Relaxed structures from a DFT study of Al on In's site at the coherent twin boundary on (111) in InP (F-43m); a rotation twin

They can include metastable forms, forms that only their symmetry keeps from distorting, and reference structures, such as a clean host or a free molecule. Many lattices were held, and may come from another functional. Learned potentials proposed many of the starting structures, and made any amorphous part.

A periodic cell with the fault and no guest (InP), relaxed in r2SCAN:
{"group": "P6_3mc", "cell": {"a": 4.205, "c": 34.347}, "sites": [["In", "2a", 0, 0, 0.0997], ["In", "2a", 0, 0, 0.2999], ["In", "2b", "1/3", "2/3", 0.1998], ["In", "2b", "1/3", "2/3", 0.4998], ["In", "2b", "1/3", "2/3", 0.8998], ["P", "2a", 0, 0, 0.1747], ["P", "2a", 0, 0, 0.3748], ["P", "2b", "1/3", "2/3", 0.2749], ["P", "2b", "1/3", "2/3", 0.5747], ["P", "2b", "1/3", "2/3", 0.9748]]}

A periodic cell with the fault and a point defect at one site (1 Al, 119 In and 120 P atoms), relaxed in r2SCAN:
240
Lattice="12.6145 -7.283 0 0 14.566 0 0 0 34.3467" pbc="T T T"
In 6.313 -3.642 -0.002
In 10.525 -3.648 0.018
In 0.002 0.001 0.001
In 4.206 0.001 0.001
In 8.414 -0.002 -0.001
In 2.104 3.641 0.001
In 6.298 3.636 0.018
In 10.51 3.641 -0.002
In 0.003 7.287 -0.002
In 4.205 7.287 -0.002
In 8.409 7.281 -0.001
In 2.104 10.937 0.017
P 10.535 -3.654 2.599
P 6.314 -3.644 2.573
P 0 0 2.576
P 4.206 0 2.577
P 8.416 -0.003 2.574
P 2.103 3.643 2.577
P 6.285 3.63 2.599
P 10.506 3.639 2.574
P 0.001 7.291 2.573
P 4.205 7.291 2.574
P 8.404 7.28 2.574
P 2.103 10.951 2.598
In 8.417 -4.858 3.434
In 6.311 -1.215 3.425
In 10.519 -1.217 3.434
In 8.403 2.425 3.434
In 2.103 6.073 3.425
In 6.302 6.066 3.434
In 10.51 6.068 3.425
In 0.001 9.719 3.434
In 4.205 9.719 3.434
In 2.102 -1.184 3.47
In 0.026 2.414 3.471
In 4.18 2.414 3.471
P 8.436 -4.866 6.008
P 6.312 -1.216 5.997
P 10.535 -1.23 6.008
P 8.382 2.417 6.008
P 2.102 6.077 5.998
P 6.283 6.054 6.008
P 10.505 6.067 5.997
P 0.001 9.741 6.008
P 4.201 9.741 6.008
P 2.102 -1.053 6.059
P 0.137 2.349 6.058
P 4.066 2.349 6.059
In 10.56 -6.073 6.861
In 4.185 -2.383 6.86
In 8.417 -2.431 6.86
Al 2.101 1.216 6.86
In 6.259 1.21 6.861
In 10.511 1.215 6.859
In 0.028 4.817 6.861
In 4.176 4.818 6.861
In 8.401 4.852 6.86
In 2.102 8.507 6.86
In 6.307 8.499 6.859
In 0.018 12.183 6.86
P 2.101 1.214 9.271
P 10.513 -6.07 9.44
P 4.201 -2.424 9.439
P 8.407 -2.427 9.441
P 6.302 1.214 9.439
P 10.51 1.214 9.439
P 0 4.854 9.44
P 4.201 4.854 9.44
P 8.408 4.856 9.441
P 12.613 4.859 9.44
P 2.1 8.498 9.44
P 6.305 8.498 9.439
In 8.41 -4.855 10.294
In 2.1 -1.184 10.255
In 6.304 -1.213 10.296
In 10.511 -1.215 10.294
In 0.024 2.414 10.255
In 4.177 2.414 10.255
In 8.405 2.428 10.293
In 12.612 2.43 10.294
In 2.1 6.07 10.296
In 6.304 6.069 10.294
In 10.51 6.07 10.297
In 4.202 9.713 10.293
P 2.1 -1.198 12.837
P 0.011 2.42 12.837
P 4.19 2.421 12.837
P 6.305 -1.214 12.87
P 10.513 -1.215 12.868
P 8.405 2.425 12.868
P 12.611 2.431 12.868
P 2.1 6.07 12.87
P 6.302 6.069 12.868
P 10.509 6.069 12.871
P 4.203 9.714 12.868
P 8.41 9.709 12.868
In 6.308 -3.642 13.727
In 10.522 -3.649 13.709
In 0 0.002 13.72
In 4.199 0.002 13.719
In 8.409 -0.002 13.727
In 12.613 0.002 13.727
In 2.1 3.639 13.72
In 6.293 3.635 13.708
In 10.507 3.641 13.727
In 4.201 7.286 13.727
In 8.406 7.281 13.727
In 2.099 10.939 13.708
P 6.307 -3.642 16.302
P 10.516 -3.645 16.289
P 0 0 16.296
P 4.202 0 16.296
P 8.409 -0.002 16.302
P 2.101 3.64 16.296
P 6.3 3.638 16.288
P 10.509 3.641 16.302
P -0.001 7.284 16.302
P 4.203 7.284 16.302
P 8.407 7.281 16.303
P 2.101 10.93 16.288
In 10.512 -6.07 17.158
In 4.203 -2.427 17.157
In 8.414 -2.432 17.155
In 2.101 1.213 17.159
In 6.305 1.213 17.157
In 10.511 1.213 17.162
In -0.001 4.854 17.157
In 4.203 4.854 17.157
In 8.402 4.851 17.155
In 12.613 4.856 17.157
In 2.101 8.503 17.155
In 6.306 8.496 17.162
P 10.513 -6.07 19.735
P 4.205 -2.428 19.734
P 8.412 -2.43 19.733
P 2.103 1.213 19.736
P 6.307 1.213 19.734
P 10.512 1.213 19.738
P 0.001 4.854 19.735
P 4.205 4.854 19.734
P 8.408 4.853 19.733
P 2.103 8.499 19.733
P 6.308 8.496 19.738
P 0.001 12.138 19.734
In 8.411 -4.857 20.596
In 2.103 -1.215 20.596
In 6.309 -1.216 20.592
In 10.513 -1.216 20.596
In 0 2.427 20.596
In 4.205 2.426 20.596
In 8.409 2.426 20.596
In 2.103 6.07 20.592
In 6.307 6.068 20.596
In 10.511 6.067 20.592
In 0 9.71 20.596
In 4.205 9.71 20.596
P 8.412 -4.857 23.172
P 2.104 -1.214 23.172
P 6.309 -1.215 23.169
P 10.514 -1.215 23.172
P 0.002 2.426 23.172
P 4.206 2.426 23.172
P 8.411 2.426 23.172
P 2.104 6.068 23.169
P 6.309 6.068 23.172
P 10.513 6.068 23.169
P 0.002 9.71 23.172
P 4.206 9.71 23.172
In 6.309 -3.642 24.035
In 10.514 -3.643 24.036
In 0.001 -0.002 24.036
In 4.207 -0.002 24.036
In 8.411 -0.002 24.036
In 2.104 3.641 24.036
In 6.308 3.64 24.035
In 10.513 3.641 24.035
In 0.002 7.282 24.036
In 4.206 7.282 24.035
In 8.411 7.281 24.036
In 2.104 10.924 24.035
P 6.31 -3.642 26.619
P 10.515 -3.643 26.618
P 0.001 -0.001 26.62
P 4.209 -0.002 26.619
P 8.412 -0.001 26.619
P 2.105 3.642 26.62
P 6.309 3.641 26.618
P 10.514 3.641 26.619
P 0.003 7.282 26.619
P 4.207 7.282 26.619
P 8.412 7.282 26.619
P 2.105 10.924 26.618
In 8.413 -4.856 27.476
In 2.105 -1.214 27.477
In 6.311 -1.215 27.48
In 10.515 -1.215 27.477
In 0.003 2.427 27.477
In 4.208 2.427 27.477
In 8.412 2.427 27.476
In 2.105 6.069 27.48
In 6.31 6.068 27.476
In 10.514 6.068 27.48
In 0.003 9.71 27.476
In 4.207 9.71 27.476
P 8.413 -4.856 30.052
P 2.105 -1.214 30.053
P 6.312 -1.215 30.057
P 10.515 -1.215 30.052
P 0.002 2.427 30.053
P 4.208 2.427 30.053
P 8.411 2.427 30.052
P 2.105 6.071 30.057
P 6.309 6.068 30.052
P 10.512 6.068 30.057
P 0.003 9.711 30.052
P 4.207 9.711 30.052
In 10.515 -6.069 30.914
In 4.207 -2.428 30.914
In 8.416 -2.43 30.917
In 2.105 1.214 30.911
In 6.31 1.214 30.914
In 10.514 1.214 30.909
In 0.002 4.855 30.914
In 4.207 4.855 30.914
In 8.408 4.853 30.917
In 2.105 8.501 30.917
In 6.31 8.497 30.909
In 0.003 12.138 30.914
P 10.513 -6.07 33.491
P 4.208 -2.427 33.491
P 8.422 -2.433 33.495
P 2.104 1.214 33.487
P 6.309 1.213 33.491
P 10.514 1.214 33.484
P 8.401 4.85 33.495
P 0.003 4.857 33.491
P 4.205 4.857 33.491
P 2.104 8.509 33.495
P 6.309 8.497 33.484
P 0 12.139 33.491

A periodic cell with the fault and a point defect at one site (1 Al, 119 In and 120 P atoms), relaxed in r2SCAN:
240
Lattice="12.6145 -7.283 0 0 14.566 0 0 0 34.3467" pbc="T T T"
In 6.307 -3.64 0.003
In 10.513 -3.644 0.004
In 0 0 -0.001
In 8.409 0 0
In 10.51 3.639 0.004
In 0.002 7.282 0.003
In 4.204 7.282 0
In 8.407 7.282 0.004
In 2.101 10.926 0.004
P 6.307 -3.636 2.581
P 10.515 -3.646 2.582
P 4.203 -0.004 2.57
P 8.41 -0.001 2.576
P 2.098 3.642 2.57
P 6.309 3.642 2.57
P 10.506 3.637 2.582
P 0.005 7.28 2.581
P 4.204 7.283 2.576
P 8.403 7.28 2.582
P 12.612 7.281 2.576
P 2.1 10.929 2.582
In 8.408 -4.856 3.437
In 2.101 -1.207 3.443
In 6.306 -1.207 3.444
In 10.513 -1.215 3.434
In 0.005 2.423 3.443
In 4.204 2.427 3.412
In 8.402 2.423 3.444
In 2.108 6.064 3.444
In 6.3 6.065 3.444
In 10.509 6.067 3.433
In -0.001 9.709 3.437
In 4.204 9.712 3.433
P 2.102 -1.2 6.022
P 6.305 -1.199 6.022
P 10.512 -1.215 6.008
P 0.013 2.42 6.022
P 4.203 2.426 5.981
P 8.394 2.42 6.022
P 2.114 6.059 6.022
P 6.293 6.059 6.022
P 10.51 6.068 6.007
P -0.001 9.709 6.013
P 4.204 9.71 6.007
P 8.408 9.71 6.013
In 10.515 -6.07 6.87
In 4.204 -2.427 6.868
In 8.406 -2.425 6.87
In 2.127 1.227 6.905
In 6.28 1.228 6.905
In 10.507 1.213 6.871
In 4.204 4.824 6.905
In 0 4.854 6.868
In 8.407 4.854 6.868
In 2.104 8.492 6.87
In 6.304 8.492 6.871
In 0.001 12.14 6.87
P 12.611 -2.427 9.447
P 8.412 4.856 9.448
P 4.204 12.134 9.447
P 10.537 -6.061 9.451
P 8.388 -2.411 9.451
P 10.485 1.223 9.452
P 2.239 1.293 9.5
P 6.168 1.292 9.499
P 4.204 4.695 9.5
P 2.106 8.469 9.451
P 6.302 8.469 9.452
P 0.02 12.155 9.451
In 8.409 -4.856 10.295
In 2.125 -1.175 10.298
In 6.283 -1.175 10.298
In 10.506 -1.212 10.301
In 0.045 2.427 10.298
Al 4.204 2.427 10.296
In 8.361 2.427 10.298
In 2.124 6.028 10.298
In 6.283 6.027 10.298
In 10.516 6.071 10.301
In -0.001 9.71 10.295
In 4.204 9.704 10.301
P 4.204 2.427 12.698
P 8.41 -4.855 12.869
P 2.102 -1.21 12.87
P 6.308 -1.21 12.87
P 10.513 -1.214 12.874
P 0.003 2.425 12.87
P 8.407 2.425 12.87
P 2.107 6.067 12.87
P 6.304 6.067 12.87
P 10.512 6.069 12.874
P 0 9.711 12.869
P 4.205 9.711 12.874
In 6.308 -3.639 13.725
In 10.515 -3.643 13.726
In 0 -0.001 13.73
In 4.205 0.03 13.684
In 8.41 0 13.73
In 2.128 3.626 13.684
In 6.281 3.626 13.684
In 10.51 3.639 13.725
In 0.003 7.282 13.725
In 4.205 7.283 13.73
In 8.407 7.282 13.726
In 2.102 10.927 13.726
P 6.31 -3.638 16.3
P 10.516 -3.644 16.301
P 0.001 0 16.304
P 4.206 0.016 16.267
P 8.411 0 16.304
P 2.117 3.634 16.268
P 6.295 3.634 16.267
P 10.511 3.639 16.3
P 0.005 7.283 16.3
P 4.206 7.284 16.305
P 8.407 7.283 16.3
P 2.102 10.928 16.3
In 4.206 -2.413 17.141
In 0.014 4.849 17.141
In 8.398 4.849 17.141
In 8.414 -2.428 17.161
In 2.106 1.216 17.152
In 6.305 1.216 17.152
In 10.515 1.212 17.16
In 4.206 4.852 17.152
In 12.612 4.855 17.161
In 2.105 8.5 17.161
In 6.307 8.501 17.161
In 10.511 8.495 17.161
P 10.512 -6.069 19.736
P 4.206 -2.42 19.721
P 8.412 -2.427 19.736
P 2.105 1.215 19.729
P 6.307 1.215 19.729
P 10.514 1.214 19.736
P 0.007 4.852 19.721
P 4.206 4.854 19.729
P 8.405 4.853 19.721
P 2.104 8.499 19.736
P 6.308 8.499 19.736
P 0 12.138 19.736
In 8.411 -4.855 20.596
In 2.104 -1.212 20.59
In 6.308 -1.212 20.59
In 10.519 -1.217 20.588
In 0.002 2.428 20.59
In 4.206 2.428 20.592
In 8.409 2.428 20.59
In 2.104 6.069 20.59
In 6.307 6.069 20.59
In 10.507 6.066 20.588
In 0.001 9.711 20.596
In 4.206 9.718 20.588
P 8.411 -4.855 23.171
P 2.104 -1.213 23.166
P 6.308 -1.213 23.166
P 10.515 -1.215 23.165
P 0.002 2.428 23.166
P 4.206 2.428 23.168
P 8.41 2.428 23.166
P 2.104 6.069 23.166
P 6.308 6.069 23.166
P 10.51 6.068 23.165
P 0.001 9.711 23.171
P 4.206 9.714 23.165
In 6.308 -3.64 24.033
In 10.514 -3.641 24.032
In -0.001 0 24.029
In 4.205 0.001 24.032
In 8.412 0 24.029
In 2.103 3.642 24.032
In 6.308 3.642 24.032
In 10.512 3.642 24.032
In 0.001 7.283 24.033
In 4.206 7.285 24.029
In 8.41 7.283 24.032
In 2.103 10.926 24.032
P 6.308 -3.641 26.616
P 10.513 -3.641 26.615
P 0 0 26.612
P 4.205 0 26.615
P 8.41 0 26.612
P 2.103 3.642 26.615
P 6.308 3.642 26.615
P 10.513 3.642 26.615
P 0.001 7.283 26.616
P 4.205 7.284 26.612
P 8.41 7.283 26.615
P 2.103 10.925 26.615
In 8.41 -4.855 27.474
In 2.102 -1.213 27.473
In 6.309 -1.213 27.474
In 10.512 -1.213 27.474
In 0.001 2.428 27.473
In 4.206 2.428 27.473
In 8.411 2.428 27.474
In 2.104 6.07 27.473
In 6.308 6.07 27.473
In 10.513 6.07 27.474
In 0.001 9.711 27.474
In 4.206 9.711 27.474
P 2.102 -1.214 30.05
P 6.308 -1.214 30.05
P 10.511 -1.213 30.05
P -0.001 2.428 30.05
P 4.205 2.428 30.049
P 8.41 2.428 30.05
P 2.102 6.07 30.05
P 6.307 6.07 30.05
P 10.513 6.07 30.05
P 4.205 9.709 30.05
P 8.41 -4.855 30.05
P 0 9.711 30.05
In 10.512 -6.069 30.912
In 4.205 -2.429 30.908
In 8.41 -2.428 30.912
In 2.102 1.214 30.908
In 6.308 1.214 30.908
In 10.513 1.214 30.912
In -0.001 4.856 30.908
In 4.205 4.856 30.908
In 8.411 4.856 30.908
In 2.102 8.497 30.912
In 6.308 8.497 30.912
In 0 12.138 30.912
P 8.411 -2.429 33.489
P 12.612 -2.427 33.485
P 2.101 1.213 33.484
P 6.307 1.213 33.485
P 10.513 1.212 33.489
P 4.204 4.855 33.485
P 8.411 4.856 33.485
P 12.612 4.854 33.489
P 2.102 8.498 33.489
P 6.306 8.498 33.489
P 10.51 8.495 33.489
P 4.204 12.135 33.485
In 4.204 -0.003 34.341
In 2.1 3.642 34.341
In 6.309 3.642 34.341

A periodic cell with the fault and a point defect at one site (1 Al, 119 In and 120 P atoms), relaxed in r2SCAN:
240
Lattice="12.6145 -7.283 0 0 14.566 0 0 0 34.3467" pbc="T T T"
In 6.307 -3.634 0
In 10.519 -3.645 0
In 4.205 0.031 0.037
In 2.13 3.626 0.038
In 6.281 3.626 0.038
In 10.506 3.638 0.001
In 0.007 7.279 0
In 8.404 7.279 0.001
In 2.103 10.932 0
P 10.538 -3.653 2.575
P 6.305 -3.613 2.575
P 8.413 -0.002 2.567
P 4.206 0.16 2.626
P 2.242 3.562 2.627
P 6.169 3.562 2.627
P 10.487 3.63 2.575
P 0.023 7.267 2.575
P 4.205 7.286 2.567
P 8.387 7.267 2.575
P 12.612 7.281 2.567
P 2.106 10.953 2.575
In 8.41 -4.855 3.423
In 2.126 -1.171 3.423
In 6.285 -1.172 3.424
In 10.519 -1.217 3.421
In 0.048 2.427 3.423
Al 4.205 2.428 3.428
In 8.363 2.426 3.424
In 2.128 6.029 3.424
In 6.282 6.029 3.424
In 10.506 6.066 3.421
In 0.001 9.711 3.423
In 4.206 9.718 3.421
P 4.205 2.428 5.829
P 8.41 -4.855 5.997
P 2.105 -1.212 5.995
P 6.306 -1.212 5.996
P 10.513 -1.214 5.995
P 0.003 2.429 5.995
P 8.408 2.429 5.996
P 2.104 6.067 5.996
P 6.307 6.067 5.996
P 10.512 6.069 5.995
P 0.001 9.711 5.997
P 4.205 9.711 5.995
In 2.128 1.229 6.816
In 6.283 1.229 6.817
In 4.205 4.827 6.817
In 10.515 -6.069 6.856
In 4.206 -2.427 6.856
In 8.41 -2.425 6.856
In 10.511 1.214 6.856
In 0.001 4.856 6.857
In 8.41 4.856 6.856
In 2.105 8.496 6.856
In 6.306 8.496 6.856
In 0.001 12.141 6.856
P 10.514 -6.068 9.437
P 4.205 -2.429 9.437
P 8.408 -2.426 9.437
P 2.115 1.221 9.406
P 6.295 1.221 9.406
P 10.511 1.215 9.437
P 4.205 4.842 9.406
P -0.001 4.856 9.437
P 8.411 4.856 9.437
P 2.103 8.495 9.437
P 6.307 8.495 9.437
P 0.002 12.14 9.437
In 8.41 -4.855 10.294
In 2.105 -1.204 10.281
In 6.305 -1.205 10.281
In 10.511 -1.213 10.295
In 0.009 2.425 10.281
In 4.205 2.428 10.297
In 8.4 2.425 10.281
In 2.109 6.063 10.282
In 6.3 6.063 10.281
In 10.513 6.07 10.294
In 0 9.711 10.294
In 4.205 9.71 10.295
P 8.41 -4.855 12.868
P 2.103 -1.21 12.859
P 6.308 -1.21 12.86
P 10.513 -1.214 12.869
P 0.004 2.426 12.859
P 4.205 2.428 12.869
P 8.406 2.425 12.859
P 2.107 6.067 12.86
P 6.304 6.067 12.859
P 10.512 6.069 12.869
P 0 9.711 12.868
P 4.205 9.711 12.869
In 6.308 -3.637 13.723
In 10.516 -3.644 13.723
In 0.001 0 13.725
In 4.205 -0.001 13.726
In 8.409 0 13.726
In 2.102 3.642 13.726
In 6.308 3.642 13.725
In 10.509 3.639 13.723
In 0.004 7.281 13.723
In 4.205 7.282 13.726
In 8.406 7.281 13.723
In 2.102 10.929 13.723
P 6.307 -3.64 16.3
P 10.514 -3.642 16.3
P 0 0 16.301
P 4.205 0 16.302
P 8.41 0 16.302
P 2.103 3.641 16.302
P 6.308 3.641 16.302
P 10.511 3.641 16.3
P 0.002 7.282 16.3
P 4.205 7.283 16.302
P 8.409 7.282 16.3
P 2.103 10.926 16.3
In 10.511 -6.07 17.16
In 4.205 -2.428 17.163
In 8.411 -2.428 17.16
In 2.102 1.213 17.162
In 6.308 1.214 17.162
In 10.513 1.213 17.161
In 0 4.855 17.163
In 4.205 4.855 17.162
In 8.409 4.855 17.163
In 2.103 8.498 17.16
In 6.307 8.498 17.161
In -0.001 12.138 17.16
P 10.512 -6.069 19.738
P 4.205 -2.428 19.74
P 8.41 -2.428 19.738
P 2.103 1.214 19.739
P 6.307 1.214 19.739
P 10.512 1.214 19.738
P 0 4.855 19.74
P 4.205 4.855 19.739
P 8.409 4.855 19.74
P 2.103 8.497 19.738
P 6.307 8.497 19.738
P 0 12.138 19.738
In 8.41 -4.856 20.598
In 2.102 -1.214 20.599
In 6.308 -1.214 20.599
In 10.512 -1.214 20.598
In 0 2.427 20.599
In 4.205 2.427 20.599
In 8.41 2.427 20.599
In 2.103 6.07 20.599
In 6.307 6.07 20.599
In 10.512 6.069 20.598
In 0 9.711 20.598
In 4.205 9.71 20.599
P 8.41 -4.856 23.174
P 2.101 -1.213 23.175
P 6.308 -1.213 23.175
P 10.512 -1.214 23.174
P 0 2.426 23.175
P 4.205 2.427 23.175
P 8.41 2.426 23.175
P 2.104 6.07 23.175
P 6.306 6.07 23.175
P 10.512 6.069 23.174
P 0 9.71 23.174
P 4.205 9.71 23.174
In 6.307 -3.641 24.038
In 10.512 -3.642 24.038
In 4.205 -0.001 24.038
In 8.41 -0.001 24.043
In 2.102 3.641 24.038
In 6.308 3.641 24.038
In 10.511 3.641 24.038
In 0 7.282 24.038
In 4.205 7.284 24.043
In 8.409 7.282 24.038
In 12.613 7.282 24.042
In 2.103 10.924 24.038
P 6.307 -3.641 26.621
P 10.513 -3.642 26.621
P 4.205 -0.001 26.621
P 8.412 -0.002 26.627
P 2.102 3.641 26.621
P 6.308 3.641 26.621
P 10.511 3.641 26.621
P 0 7.282 26.621
P 4.205 7.286 26.627
P 8.409 7.282 26.621
P 12.611 7.281 26.626
P 2.103 10.925 26.621
In 8.41 -4.855 27.477
In 2.103 -1.214 27.481
In 6.307 -1.214 27.481
In 10.516 -1.216 27.485
In 0 2.427 27.481
In 4.205 2.428 27.477
In 8.41 2.428 27.481
In 2.102 6.069 27.481
In 6.308 6.069 27.481
In 10.508 6.067 27.485
In 0 9.71 27.477
In 4.205 9.715 27.485
P 8.409 -4.856 30.051
P 2.101 -1.214 30.057
P 6.309 -1.214 30.057
P 10.522 -1.22 30.062
P -0.001 2.426 30.057
P 4.205 2.427 30.052
P 8.41 2.426 30.057
P 2.103 6.07 30.057
P 6.306 6.07 30.057
P 10.502 6.063 30.063
P 0 9.71 30.051
P 4.205 9.722 30.062
In 4.205 -2.415 30.931
In 8.413 -2.429 30.912
In 2.104 1.214 30.913
In 6.306 1.214 30.913
In 10.515 1.211 30.912
In 0.011 4.849 30.931
In 8.399 4.849 30.931
In 4.205 4.854 30.913
In 12.611 4.854 30.912
In 2.104 8.5 30.912
In 6.306 8.5 30.912
In 10.51 8.494 30.912
P 4.205 -2.401 33.512
P 8.416 -2.43 33.487
P 2.102 1.214 33.488
P 6.308 1.214 33.489
P 10.518 1.21 33.487
P 0.023 4.842 33.513
P 8.387 4.842 33.513
P 4.205 4.856 33.489
P 12.609 4.853 33.487
P 2.103 8.504 33.487
P 6.307 8.503 33.487
P 10.507 8.493 33.487
In 8.413 -0.001 34.34
In 4.205 7.286 34.34
In 12.612 7.282 34.34

A periodic cell with the fault and a point defect at one site (1 Al, 119 In and 120 P atoms), relaxed in r2SCAN:
240
Lattice="12.6145 -7.283 0 0 14.566 0 0 0 34.3467" pbc="T T T"
In 6.308 -3.641 -0.003
In 8.411 0 0.003
In 6.308 3.642 -0.003
In 0.001 7.283 -0.003
In 4.206 7.283 0.003
P 6.308 -3.641 2.574
P 10.513 -3.641 2.572
P 0.001 0 2.571
P 4.207 0 2.572
P 8.411 0 2.581
P 2.104 3.642 2.572
P 6.309 3.642 2.574
P 10.513 3.641 2.571
P 0.001 7.283 2.574
P 4.206 7.283 2.581
P 8.411 7.283 2.572
P 2.104 10.924 2.572
In 8.411 -4.855 3.432
In 2.104 -1.214 3.429
In 6.306 -1.215 3.437
In 10.516 -1.215 3.437
In 0.001 2.428 3.43
In 4.206 2.428 3.432
In 8.411 2.431 3.436
In 2.102 6.068 3.437
In 6.311 6.068 3.437
In 10.513 6.069 3.43
In 0.001 9.711 3.432
In 4.206 9.714 3.437
P 8.411 -4.855 6.008
P 2.102 -1.213 6.005
P 6.302 -1.215 6.013
P 10.518 -1.218 6.013
P 0.001 2.426 6.005
P 4.206 2.428 6.008
P 8.413 2.434 6.013
P 2.099 6.064 6.013
P 6.315 6.068 6.013
P 10.515 6.07 6.005
P 0.001 9.711 6.008
P 4.204 9.717 6.013
In 10.515 -6.07 6.87
In 4.196 -2.422 6.888
In 8.409 -2.427 6.87
In 2.102 1.213 6.87
In 6.31 1.215 6.869
In 10.514 1.212 6.87
In 0.001 4.844 6.888
In 4.208 4.856 6.869
In 8.421 4.861 6.888
In 2.103 8.495 6.87
In 6.307 8.499 6.87
In 0.001 12.14 6.87
P 10.511 -6.069 9.452
P 4.181 -2.414 9.476
P 8.404 -2.426 9.451
P 2.104 1.214 9.452
P 6.312 1.218 9.451
P 10.514 1.207 9.451
P 0 4.828 9.476
P 4.211 4.857 9.451
P 8.433 4.868 9.476
P 2.101 8.49 9.451
P 6.303 8.501 9.451
P 0 12.137 9.452
In 8.408 -4.854 10.303
In 2.076 -1.199 10.345
In 6.301 -1.211 10.308
In 10.512 -1.222 10.308
In 0 2.396 10.346
In 4.207 2.429 10.303
In 8.416 2.431 10.308
In 2.102 6.061 10.308
In 6.314 6.072 10.308
In 10.538 6.084 10.346
In 0 9.708 10.303
In 4.199 9.714 10.308
P 8.406 -4.854 12.876
P 6.281 -1.203 12.882
P 10.514 -1.242 12.882
P 1.963 -1.135 12.934
P -0.001 2.268 12.934
P 4.207 2.429 12.876
P 8.432 2.444 12.882
P 2.099 6.041 12.882
P 6.332 6.08 12.882
P 10.65 6.148 12.935
P 0 9.707 12.876
P 4.182 9.727 12.882
In 10.534 -3.683 13.731
In 6.3 -3.638 13.73
Al -0.001 0 13.732
In 4.157 0.001 13.731
In 8.409 -0.001 13.729
In 2.079 3.6 13.732
In 6.313 3.645 13.729
In 10.536 3.681 13.731
In -0.001 7.275 13.73
In 4.204 7.282 13.729
In 8.456 7.284 13.731
In 2.078 10.964 13.731
P 12.613 7.282 16.134
P 6.307 -3.642 16.304
P 10.514 -3.643 16.304
P 4.201 -0.002 16.304
P 8.409 0 16.303
P 2.098 3.639 16.304
P 6.306 3.641 16.304
P 10.511 3.645 16.304
P -0.001 7.283 16.304
P 4.204 7.283 16.303
P 8.411 7.28 16.304
P 2.102 10.927 16.304
In 10.536 -6.084 17.119
In 2.075 1.198 17.119
In -0.001 12.167 17.119
In 4.205 -2.429 17.163
In 8.41 -2.43 17.159
In 12.613 -2.427 17.163
In 6.304 1.212 17.159
In 10.511 1.215 17.159
In 4.202 4.853 17.159
In 8.407 4.854 17.163
In 2.101 8.499 17.159
In 6.308 8.496 17.159
P 10.524 -6.077 19.702
P 4.204 -2.428 19.738
P 8.412 -2.429 19.734
P 12.613 -2.427 19.738
P 2.088 1.206 19.702
P 6.303 1.211 19.734
P 10.51 1.217 19.734
P 4.2 4.854 19.734
P 8.408 4.855 19.738
P 12.613 4.87 19.702
P 2.102 8.5 19.734
P 6.308 8.494 19.734
In 8.42 -4.863 20.576
In 12.613 -4.859 20.585
In 6.308 -1.217 20.593
In 10.512 -1.211 20.593
In 4.191 2.42 20.576
In 8.405 2.427 20.594
In 12.613 2.441 20.576
In 2.1 6.072 20.594
In 6.304 6.066 20.593
In 10.514 6.07 20.585
In 4.206 9.71 20.593
In 2.098 13.353 20.585
P 8.414 -4.859 23.155
P 12.613 -4.857 23.162
P 2.1 -1.213 23.162
P 6.307 -1.215 23.168
P 10.511 -1.213 23.168
P 4.198 2.424 23.155
P 8.407 2.427 23.168
P 2.101 6.07 23.168
P 6.305 6.068 23.168
P 10.512 6.07 23.162
P -0.001 9.717 23.155
P 4.205 9.71 23.168
In 12.613 -7.283 24.029
In 6.312 -3.645 24.025
In 10.512 -3.643 24.028
In 4.202 -0.001 24.028
In 8.408 -0.001 24.032
In 2.1 3.64 24.028
In 6.3 3.638 24.025
In 10.511 3.642 24.028
In -0.001 7.289 24.025
In 4.204 7.282 24.032
In 8.41 7.282 24.028
In 2.101 10.925 24.028
P 6.309 -3.643 26.609
P 10.512 -3.642 26.611
P -0.001 0 26.612
P 4.204 0 26.611
P 8.409 0 26.614
P 2.102 3.641 26.611
P 6.305 3.64 26.609
P 10.511 3.642 26.611
P -0.001 7.285 26.609
P 4.204 7.283 26.614
P 8.409 7.283 26.611
P 2.102 10.924 26.611
In 8.41 -4.856 27.472
In 2.102 -1.214 27.47
In 6.306 -1.215 27.469
In 10.513 -1.213 27.469
In -0.001 2.428 27.47
In 4.204 2.427 27.471
In 8.408 2.428 27.469
In 2.101 6.069 27.469
In 6.307 6.068 27.469
In 10.512 6.069 27.47
In -0.001 9.711 27.471
In 4.205 9.711 27.469
P 8.409 -4.855 30.048
P 2.103 -1.214 30.046
P 6.307 -1.214 30.046
P 10.513 -1.214 30.046
P 0 2.428 30.046
P 4.205 2.428 30.048
P 8.41 2.428 30.046
P 2.102 6.069 30.046
P 6.308 6.069 30.046
P 10.512 6.069 30.046
P 0 9.71 30.047
P 4.205 9.711 30.046
In 10.512 -6.069 30.906
In 4.205 -2.428 30.906
In 8.41 -2.427 30.907
In 2.103 1.214 30.906
In 6.308 1.214 30.907
In 10.512 1.213 30.907
In 0 4.855 30.906
In 4.205 4.856 30.907
In 8.41 4.855 30.906
In 2.103 8.496 30.907
In 6.307 8.497 30.907
In 0 12.138 30.906
P 10.513 -6.069 33.482
P 4.206 -2.428 33.483
P 8.41 -2.426 33.484
P 2.104 1.214 33.482
P 6.31 1.214 33.484
P 10.512 1.213 33.484
P 0.001 4.856 33.483
P 4.206 4.857 33.484
P 8.411 4.855 33.483
P 2.104 8.496 33.484
P 6.307 8.497 33.484
P 0.001 12.138 33.482
In 10.513 -3.641 34.342
In 0.001 0 34.341
In 4.206 0 34.342
In 2.104 3.642 34.342
In 10.513 3.641 34.342
In 8.41 7.283 34.342
In 2.104 10.924 34.342
